Relaxed structures from a DFT study of interstitial B at the 90° Shockley partial in Si (Fd-3m)

They can include metastable forms and reference structures, such as a clean host or a free molecule. Learned potentials proposed many of the starting structures, and made any amorphous part.

The defect in the dipole's cell (BSi576, net moment 1 μB), relaxed in r2SCAN:
577
Lattice="18.8602 -18.9094 0.0129 21.0645 18.9094 -0.0214 0 0 15.3992" pbc="T T T"
Si 19.646 -16.153 0.016
Si 21.833 -15.357 0.016
Si 21.737 -13.002 0.009
Si 17.311 -12.192 0.009
Si 23.921 -12.181 0.006
Si 10.558 -9.853 0.007
Si 17.27 -9.827 0.006
Si 19.493 -9.05 0.005
Si 19.517 -6.689 0.006
Si 28.296 -6.023 0.001
Si 8.257 -5.887 0.005
Si 21.743 -5.906 0.003
Si 28.297 -3.708 0.003
Si 34.77 -3.578 -0.002
Si 15.167 -3.525 0.001
Si 21.843 -3.545 0.004
Si 30.459 -2.879 0.026
Si 3.676 -2.764 0.017
Si 17.44 -2.751 0.003
Si 24.076 -2.762 -0.004
Si 30.278 -0.549 0.037
Si 17.744 -0.402 0.014
Si 24.534 -0.431 -0.003
Si 1.089 0.394 0.033
Si 19.987 0.397 0.005
Si 27.113 2.637 0.004
Si 20.271 2.748 0.007
Si 7.344 2.785 -0.003
Si 34.05 2.763 -0.009
Si 13.748 2.894 0.012
Si 29.426 3.398 0.027
Si 22.526 3.535 0.011
Si 15.956 3.611 0.004
Si 36.26 3.572 -0.011
Si 29.403 5.805 0.012
Si 16.017 5.947 0.003
Si 22.627 5.895 0.004
Si 18.227 6.717 0
Si 24.876 6.661 0.009
Si 31.637 6.662 -0.007
Si 24.898 9.032 0.001
Si 18.245 9.064 -0.001
Si 13.848 9.821 -0.003
Si 27.133 9.816 0.009
Si 20.454 9.852 -0.005
Si 13.82 12.151 0.003
Si 20.416 12.208 -0.007
Si 27.103 12.194 -0.004
Si 15.997 12.981 -0.01
Si 22.627 12.991 -0.008
Si 22.531 15.35 -0.009
Si 18.083 16.15 -0.014
Si 3.353 -0.403 0.081
Si 7.63 0.422 0.068
Si 13.347 0.613 0.26
Si 11.135 0.615 1.252
Si 11.717 -3.425 1.802
Si 10.582 2.866 1.756
Si 16.334 -16.135 1.94
Si 18.535 -15.345 1.942
Si 18.428 -12.989 1.936
Si 25.028 -12.966 1.919
Si 13.96 -12.191 1.935
Si 20.633 -12.207 1.933
Si 20.589 -9.855 1.929
Si 13.923 -9.818 1.925
Si 27.185 -9.826 1.9
Si 22.793 -9.068 1.93
Si 29.405 -9.101 1.919
Si 9.435 -9.044 1.936
Si 16.157 -9.035 1.935
Si 29.39 -6.781 1.923
Si 16.176 -6.666 1.937
Si 22.803 -6.726 1.93
Si 9.434 -6.639 1.925
Si 25.011 -5.969 1.921
Si 31.582 -5.995 1.938
Si 18.42 -5.896 1.934
Si 11.685 -5.824 1.865
Si 31.539 -3.666 1.937
Si 25.053 -3.634 1.925
Si 4.831 -3.542 1.945
Si 18.52 -3.535 1.939
Si 27.256 -2.942 1.942
Si 33.677 -2.782 1.922
Si 14.053 -2.7 1.904
Si 20.771 -2.75 1.931
Si 21.059 -0.401 1.921
Si 33.433 -0.421 1.894
Si 23.341 0.377 1.881
Si 31.224 0.383 1.909
Si 37.71 0.413 1.921
Si 23.644 2.726 1.919
Si 4.081 2.756 1.932
Si 16.972 2.758 1.932
Si 19.199 3.548 1.93
Si 25.95 3.458 1.914
Si 32.885 3.541 1.926
Si 6.232 3.602 1.902
Si 12.716 3.73 1.916
Si 26.009 5.84 1.917
Si 19.301 5.905 1.924
Si 32.801 5.906 1.919
Si 12.738 6.037 1.923
Si 28.273 6.6 1.942
Si 14.949 6.75 1.926
Si 21.527 6.694 1.924
Si 8.346 6.761 1.857
Si 28.277 9.008 1.928
Si 14.947 9.08 1.93
Si 21.556 9.055 1.921
Si 23.784 9.837 1.921
Si 17.147 9.86 1.92
Si 17.104 12.206 1.915
Si 23.754 12.204 1.919
Si 19.299 12.998 1.915
Si 25.978 13 1.921
Si 19.198 15.351 1.909
Si 21.389 16.144 1.912
Si 21.08 18.504 1.924
Si 7.054 -2.711 1.952
Si 14.529 -0.373 2.005
Si 4.483 0.409 2.001
Si 16.745 0.404 1.957
Si 30.665 2.69 1.95
Si 27.713 -0.663 2.058
Si 6.795 -0.344 2.105
Si 29.761 -0.65 3.334
Si 11.235 -0.344 3.459
Si 10.656 -2.65 3.75
Si 9.474 3.68 3.692
Si 26.085 -9.085 3.836
Si 12.78 -9.027 3.843
Si 26.076 -6.761 3.848
Si 12.79 -6.629 3.821
Si 34.782 -3.573 3.843
Si 8.307 -3.393 3.85
Si 30.414 -2.888 3.824
Si 24.299 -0.422 3.846
Si 26.535 0.303 3.842
Si 34.429 0.409 3.828
Si 13.69 2.782 3.821
Si 22.535 3.532 3.838
Si 36.26 3.566 3.85
Si 15.995 5.911 3.848
Si 22.637 5.897 3.841
Si 9.455 6.005 3.759
Si 31.623 6.638 3.847
Si 18.21 6.694 3.846
Si 24.888 6.665 3.835
Si 11.648 6.771 3.845
Si 18.234 9.047 3.84
Si 24.916 9.044 3.838
Si 11.639 9.091 3.849
Si 20.444 9.839 3.844
Si 27.156 9.844 3.841
Si 20.407 12.196 3.839
Si 27.147 12.24 3.838
Si 16.002 12.988 3.839
Si 22.617 12.981 3.84
Si 22.514 15.339 3.837
Si 18.094 16.153 3.836
Si 19.654 -16.148 3.869
Si 21.839 -15.348 3.869
Si 15.094 -12.983 3.862
Si 21.738 -12.998 3.86
Si 17.312 -12.198 3.863
Si 23.93 -12.204 3.854
Si 10.55 -9.869 3.859
Si 23.886 -9.863 3.852
Si 17.272 -9.836 3.858
Si 19.494 -9.057 3.857
Si 19.517 -6.698 3.856
Si 28.293 -6.071 3.86
Si 15.052 -5.867 3.86
Si 21.739 -5.91 3.856
Si 8.32 -5.808 3.858
Si 28.287 -3.771 3.855
Si 21.834 -3.555 3.859
Si 15.123 -3.491 3.866
Si 3.651 -2.772 3.86
Si 24.058 -2.774 3.855
Si 17.415 -2.741 3.863
Si 3.335 -0.41 3.868
Si 17.717 -0.391 3.917
Si 36.672 -0.395 3.857
Si 1.103 0.402 3.85
Si 13.432 0.425 3.897
Si 19.987 0.397 3.869
Si 27.029 2.634 3.852
Si 20.279 2.748 3.85
Si 34.048 2.759 3.852
Si 7.301 2.888 3.853
Si 29.402 3.306 3.895
Si 15.906 3.558 3.851
Si 29.392 5.746 3.868
Si 13.845 9.851 3.853
Si 13.816 12.185 3.861
Si 7.708 0.598 4.121
Si 9.911 0.605 5.122
B 29.539 -0.279 5.244
Si 10.453 2.848 5.624
Si 11.706 -3.435 5.735
Si 27.626 -0.547 5.731
Si 33.348 -0.43 5.715
Si 12.666 3.582 5.749
Si 8.362 6.743 5.709
Si 16.331 -16.142 5.8
Si 18.533 -15.348 5.799
Si 18.43 -12.99 5.791
Si 25.029 -12.951 5.792
Si 13.943 -12.209 5.783
Si 20.636 -12.204 5.788
Si 13.913 -9.832 5.768
Si 20.594 -9.848 5.784
Si 27.196 -9.835 5.754
Si 9.429 -9.05 5.782
Si 22.801 -9.058 5.777
Si 29.403 -9.074 5.787
Si 16.149 -9.049 5.779
Si 29.393 -6.753 5.797
Si 16.174 -6.682 5.775
Si 22.817 -6.71 5.781
Si 9.431 -6.649 5.78
Si 18.416 -5.907 5.779
Si 25.029 -5.937 5.775
Si 31.568 -5.927 5.784
Si 11.677 -5.832 5.759
Si 4.815 -3.559 5.775
Si 25.098 -3.596 5.782
Si 31.524 -3.578 5.792
Si 18.518 -3.549 5.778
Si 27.317 -2.878 5.777
Si 20.764 -2.755 5.78
Si 33.687 -2.778 5.76
Si 7.024 -2.714 5.766
Si 14.014 -2.694 5.814
Si 21.041 -0.404 5.789
Si 4.32 0.402 5.822
Si 16.588 0.411 5.843
Si 23.272 0.396 5.773
Si 37.764 0.413 5.763
Si 23.611 2.741 5.77
Si 4.086 2.767 5.781
Si 16.959 2.753 5.778
Si 19.195 3.541 5.772
Si 25.9 3.494 5.755
Si 32.86 3.502 5.788
Si 6.243 3.624 5.797
Si 12.71 5.927 5.753
Si 19.299 5.901 5.77
Si 25.988 5.865 5.764
Si 32.781 5.877 5.774
Si 28.251 6.62 5.766
Si 14.917 6.707 5.769
Si 21.53 6.685 5.767
Si 21.556 9.046 5.765
Si 28.268 9.019 5.763
Si 14.931 9.051 5.77
Si 17.139 9.832 5.762
Si 23.784 9.823 5.764
Si 17.107 12.177 5.753
Si 23.748 12.19 5.761
Si 19.3 12.987 5.764
Si 25.97 12.985 5.761
Si 19.206 15.342 5.758
Si 21.399 16.141 5.766
Si 21.144 18.509 5.773
Si 6.529 -0.378 5.879
Si 14.267 -0.334 5.943
Si 30.63 2.64 5.872
Si 31.129 0.308 6.239
Si 9.815 -0.376 7.307
Si 10.404 -2.684 7.593
Si 26.602 0.346 7.643
Si 34.463 0.353 7.618
Si 9.471 3.67 7.583
Si 9.448 5.992 7.635
Si 19.66 -16.15 7.722
Si 21.844 -15.349 7.719
Si 15.075 -12.998 7.712
Si 21.748 -12.992 7.711
Si 17.297 -12.203 7.713
Si 23.931 -12.164 7.708
Si 10.547 -9.868 7.71
Si 17.261 -9.839 7.709
Si 23.902 -9.823 7.704
Si 12.782 -9.053 7.693
Si 19.486 -9.055 7.707
Si 26.108 -9.043 7.679
Si 12.809 -6.668 7.67
Si 19.51 -6.696 7.708
Si 26.124 -6.703 7.696
Si 8.255 -5.887 7.703
Si 15.064 -5.896 7.702
Si 21.736 -5.908 7.705
Si 28.336 -5.938 7.715
Si 21.833 -3.551 7.708
Si 28.386 -3.592 7.731
Si 34.79 -3.624 7.666
Si 8.181 -3.514 7.694
Si 15.161 -3.529 7.701
Si 3.676 -2.767 7.717
Si 17.433 -2.754 7.704
Si 24.062 -2.761 7.701
Si 17.734 -0.404 7.713
Si 24.34 -0.41 7.682
Si 36.695 -0.408 7.663
Si 19.972 0.4 7.702
Si 20.266 2.749 7.702
Si 26.993 2.689 7.684
Si 34.016 2.699 7.713
Si 7.347 2.785 7.697
Si 13.753 2.893 7.71
Si 29.316 3.42 7.714
Si 22.52 3.537 7.7
Si 36.228 3.547 7.704
Si 15.961 3.611 7.701
Si 29.358 5.816 7.701
Si 16.019 5.949 7.695
Si 22.625 5.896 7.698
Si 31.605 6.638 7.694
Si 11.652 6.733 7.674
Si 18.231 6.716 7.696
Si 24.874 6.659 7.695
Si 24.896 9.029 7.693
Si 11.646 9.054 7.679
Si 18.245 9.065 7.693
Si 13.841 9.847 7.689
Si 20.457 9.845 7.693
Si 27.133 9.81 7.692
Si 13.807 12.187 7.694
Si 20.417 12.201 7.69
Si 27.102 12.189 7.688
Si 16.009 12.951 7.672
Si 22.629 12.984 7.691
Si 22.531 15.343 7.69
Si 18.091 16.138 7.676
Si 30.59 -2.825 7.81
Si 3.368 -0.405 7.79
Si 1.114 0.398 7.75
Si 7.631 0.422 7.77
Si 13.355 0.611 7.96
Si 31.158 -0.604 8.413
Si 11.141 0.613 8.95
Si 33.339 -0.606 9.426
Si 11.716 -3.424 9.502
Si 10.586 2.864 9.454
Si 16.332 -16.148 9.637
Si 18.533 -15.347 9.641
Si 18.428 -12.991 9.634
Si 25.03 -12.966 9.618
Si 13.898 -12.255 9.632
Si 20.635 -12.201 9.632
Si 13.892 -9.863 9.624
Si 20.597 -9.846 9.628
Si 27.187 -9.829 9.598
Si 16.131 -9.063 9.634
Si 29.405 -9.108 9.613
Si 9.429 -9.04 9.634
Si 22.804 -9.048 9.628
Si 29.396 -6.791 9.618
Si 16.161 -6.687 9.636
Si 22.825 -6.699 9.627
Si 9.432 -6.637 9.623
Si 18.406 -5.908 9.634
Si 25.038 -5.918 9.618
Si 11.683 -5.822 9.564
Si 25.118 -3.568 9.622
Si 4.83 -3.548 9.644
Si 18.507 -3.544 9.639
Si 33.746 -2.901 9.623
Si 20.755 -2.753 9.631
Si 27.331 -2.799 9.646
Si 14.053 -2.699 9.605
Si 21.015 -0.399 9.638
Si 27.535 -0.439 9.604
Si 23.27 0.395 9.614
Si 37.697 0.398 9.613
Si 23.612 2.74 9.627
Si 4.087 2.754 9.633
Si 16.977 2.76 9.632
Si 32.731 3.379 9.622
Si 19.206 3.549 9.635
Si 25.904 3.494 9.631
Si 6.236 3.602 9.602
Si 12.72 3.726 9.614
Si 32.722 5.797 9.614
Si 19.303 5.907 9.626
Si 25.987 5.866 9.626
Si 12.743 6.032 9.62
Si 28.248 6.632 9.638
Si 21.533 6.69 9.628
Si 8.347 6.759 9.555
Si 14.952 6.75 9.617
Si 28.266 9.027 9.623
Si 14.948 9.082 9.616
Si 21.557 9.051 9.623
Si 23.787 9.829 9.623
Si 17.15 9.855 9.618
Si 17.106 12.198 9.615
Si 23.754 12.197 9.62
Si 19.301 12.99 9.614
Si 25.979 12.993 9.618
Si 19.195 15.341 9.607
Si 21.386 16.138 9.611
Si 21.074 18.498 9.623
Si 31.59 -6.029 9.676
Si 31.578 -3.713 9.712
Si 7.053 -2.713 9.652
Si 14.534 -0.372 9.709
Si 4.488 0.408 9.709
Si 16.753 0.405 9.665
Si 30.369 2.653 9.694
Si 6.798 -0.346 9.808
Si 29.722 0.362 9.916
Si 11.236 -0.343 11.159
Si 10.656 -2.649 11.449
Si 34.279 0.34 11.425
Si 9.475 3.675 11.39
Si 23.887 -9.861 11.548
Si 26.085 -9.082 11.529
Si 12.777 -9.027 11.539
Si 26.08 -6.756 11.539
Si 12.79 -6.628 11.519
Si 28.295 -6.06 11.534
Si 28.312 -3.754 11.539
Si 21.835 -3.553 11.55
Si 8.307 -3.393 11.549
Si 24.058 -2.764 11.544
Si 36.579 -0.414 11.501
Si 26.519 0.353 11.541
Si 34 2.708 11.518
Si 13.693 2.783 11.522
Si 36.222 3.536 11.527
Si 15.908 3.559 11.549
Si 15.997 5.913 11.544
Si 9.455 5.998 11.456
Si 31.612 6.642 11.543
Si 18.211 6.697 11.549
Si 11.648 6.762 11.54
Si 24.914 9.045 11.55
Si 11.641 9.078 11.542
Si 18.233 9.05 11.546
Si 20.445 9.838 11.546
Si 27.153 9.847 11.55
Si 20.405 12.196 11.542
Si 27.145 12.241 11.542
Si 22.616 12.978 11.541
Si 22.51 15.336 11.537
Si 18.096 16.145 11.538
Si 19.655 -16.151 11.564
Si 21.84 -15.349 11.565
Si 15.073 -13.008 11.55
Si 21.738 -12.999 11.556
Si 17.295 -12.212 11.555
Si 23.929 -12.203 11.551
Si 10.549 -9.866 11.553
Si 17.264 -9.848 11.553
Si 19.488 -9.062 11.552
Si 19.515 -6.702 11.551
Si 15.051 -5.867 11.559
Si 21.737 -5.908 11.55
Si 8.319 -5.807 11.558
Si 34.801 -3.609 11.58
Si 15.123 -3.49 11.566
Si 30.45 -2.893 11.619
Si 3.649 -2.776 11.559
Si 17.414 -2.739 11.566
Si 3.326 -0.415 11.569
Si 17.722 -0.39 11.633
Si 24.294 -0.41 11.552
Si 1.089 0.396 11.551
Si 13.433 0.426 11.598
Si 19.994 0.398 11.601
Si 20.281 2.749 11.563
Si 26.99 2.687 11.58
Si 7.303 2.885 11.552
Si 29.315 3.449 11.632
Si 22.538 3.533 11.565
Si 29.357 5.836 11.59
Si 22.637 5.898 11.555
Si 24.888 6.667 11.56
Si 13.855 9.814 11.556
Si 13.834 12.135 11.574
Si 16.01 12.96 11.555
Si 7.71 0.595 11.822
Si 29.869 -0.641 12.025
Si 9.912 0.604 12.823
Si 27.752 -0.645 13.261
Si 10.452 2.848 13.324
Si 27.19 -9.845 13.448
Si 11.707 -3.433 13.434
Si 27.282 -2.925 13.449
Si 33.396 -0.43 13.446
Si 37.684 0.398 13.433
Si 12.665 3.582 13.449
Si 8.358 6.734 13.405
Si 16.317 -16.148 13.477
Si 18.523 -15.356 13.485
Si 18.422 -12.997 13.482
Si 25.024 -12.956 13.489
Si 13.953 -12.195 13.474
Si 20.629 -12.211 13.482
Si 20.587 -9.856 13.479
Si 13.921 -9.822 13.462
Si 22.793 -9.068 13.472
Si 29.398 -9.089 13.474
Si 9.432 -9.045 13.481
Si 16.155 -9.042 13.475
Si 29.384 -6.773 13.476
Si 16.18 -6.676 13.472
Si 22.806 -6.721 13.474
Si 9.432 -6.645 13.479
Si 25.015 -5.955 13.464
Si 31.581 -6.004 13.497
Si 18.423 -5.903 13.476
Si 11.679 -5.829 13.457
Si 31.532 -3.68 13.514
Si 4.814 -3.559 13.476
Si 25.07 -3.618 13.466
Si 18.526 -3.544 13.476
Si 20.774 -2.751 13.479
Si 33.665 -2.79 13.478
Si 7.023 -2.715 13.466
Si 14.014 -2.692 13.515
Si 21.09 -0.404 13.513
Si 4.317 0.399 13.518
Si 16.586 0.413 13.55
Si 23.349 0.383 13.525
Si 23.631 2.735 13.498
Si 30.647 2.708 13.498
Si 4.083 2.764 13.478
Si 16.958 2.756 13.481
Si 19.194 3.543 13.48
Si 25.921 3.483 13.518
Si 32.874 3.531 13.461
Si 6.24 3.62 13.494
Si 12.708 5.927 13.454
Si 19.298 5.903 13.475
Si 25.996 5.861 13.494
Si 32.797 5.9 13.461
Si 28.248 6.649 13.507
Si 14.921 6.694 13.471
Si 21.528 6.687 13.476
Si 14.939 9.032 13.477
Si 21.554 9.048 13.471
Si 28.265 9.037 13.483
Si 17.139 9.833 13.474
Si 23.782 9.827 13.472
Si 17.107 12.181 13.476
Si 23.747 12.193 13.465
Si 19.298 12.992 13.467
Si 25.969 12.985 13.465
Si 19.203 15.35 13.467
Si 21.395 16.143 13.466
Si 21.093 18.506 13.458
Si 6.527 -0.38 13.578
Si 14.264 -0.332 13.646
Si 31.197 0.395 13.561
Si 9.814 -0.376 15.007
Si 10.405 -2.684 15.292
Si 9.469 3.671 15.282
Si 9.444 5.993 15.334
Si 15.093 -12.974 15.405
Si 23.884 -9.845 15.401
Si 26.088 -9.076 15.374
Si 12.795 -9.04 15.39
Si 12.816 -6.658 15.368
Si 26.085 -6.748 15.388
Si 15.072 -5.889 15.4
Si 8.181 -3.514 15.393
Si 36.673 -0.395 15.386
Si 26.952 0.252 15.367
Si 34.448 0.412 15.358
Si 11.648 6.737 15.374
Si 11.641 9.059 15.378
